Relaxed structures from a DFT study of the reaction Cl* + H* → HCl(g) (recombinative desorption) at two neighbouring top atoms (Ge-Cl and Ge-H) on otherwise H-covered Ge(111)

They can include metastable forms and reference structures, such as a clean host or a free molecule. Learned potentials proposed many of the starting structures, and made any amorphous part.

A slab (ClGe72H17), relaxed in r2SCAN+rVV10 with the first 27 atoms held:
90
Lattice="12.0007 0 0 -6.0004 10.3929 0 0 0 27.5" pbc="T T F"
H 0 0 6
H 4 0 6
H 8.001 0 6
H -2 3.464 6
H 2 3.464 6
H 6 3.464 6
H -4 6.929 6
H 0 6.929 6
H 4 6.929 6
Ge 0 0 7.54
Ge 4 0 7.54
Ge 8.001 0 7.54
Ge -2 3.464 7.54
Ge 2 3.464 7.54
Ge 6 3.464 7.54
Ge -4 6.929 7.54
Ge 0 6.929 7.54
Ge 4 6.929 7.54
Ge 0 2.309 8.357
Ge 4 2.309 8.357
Ge 8.001 2.309 8.357
Ge -2 5.774 8.357
Ge 2 5.774 8.357
Ge 6 5.774 8.357
Ge -4 9.238 8.357
Ge 0 9.238 8.357
Ge 4 9.238 8.357
Ge 0.002 2.307 10.794
Ge 4.004 2.307 10.794
Ge 8.003 2.308 10.795
Ge -1.998 5.772 10.794
Ge 2.003 5.773 10.794
Ge 6.004 5.772 10.794
Ge -3.998 9.237 10.792
Ge 0.002 9.237 10.794
Ge 4.004 9.237 10.794
Ge 2.005 1.151 11.61
Ge 6.005 1.152 11.613
Ge 10.005 1.152 11.613
Ge 0.004 4.616 11.611
Ge 4.005 4.616 11.611
Ge 8.005 4.617 11.613
Ge -1.997 8.082 11.61
Ge 2.005 8.082 11.611
Ge 6.006 8.081 11.61
Ge 2.007 1.147 14.054
Ge 6.007 1.151 14.059
Ge 10.007 1.151 14.059
Ge 0.005 4.614 14.056
Ge 4.008 4.614 14.056
Ge 8.007 4.615 14.059
Ge -1.998 8.082 14.054
Ge 2.007 8.081 14.056
Ge 6.011 8.082 14.054
Ge -1.992 3.459 14.878
Ge 2.008 3.457 14.867
Ge 6.009 3.459 14.878
Ge -3.992 6.923 14.878
Ge 0.005 6.926 14.867
Ge 4.012 6.925 14.867
Ge -5.993 10.389 14.879
Ge -1.991 10.389 14.878
Ge 2.009 10.388 14.879
Ge 2.01 3.432 17.311
Ge -1.99 3.458 17.319
Ge 6.011 3.458 17.319
Ge -3.991 6.923 17.32
Ge -0.013 6.936 17.31
Ge 4.033 6.935 17.311
Ge -5.991 10.388 17.32
Ge -1.991 10.387 17.32
Ge 2.01 10.386 17.321
Ge 2.011 5.767 18.019
Ge 0.006 2.301 18.11
Ge 4.017 2.301 18.109
Ge 8.012 2.303 18.103
Ge -1.993 5.764 18.107
Ge 6.017 5.764 18.109
Ge -3.989 9.232 18.103
Ge 0.011 9.236 18.109
Ge 4.011 9.237 18.109
H 0.015 2.3 19.65
H 4.012 2.299 19.648
H 8.015 2.303 19.644
H -1.987 5.768 19.647
H 6.017 5.769 19.649
H -3.987 9.23 19.644
H 0.008 9.229 19.648
H 4.018 9.228 19.649
Cl 2.014 5.764 20.22
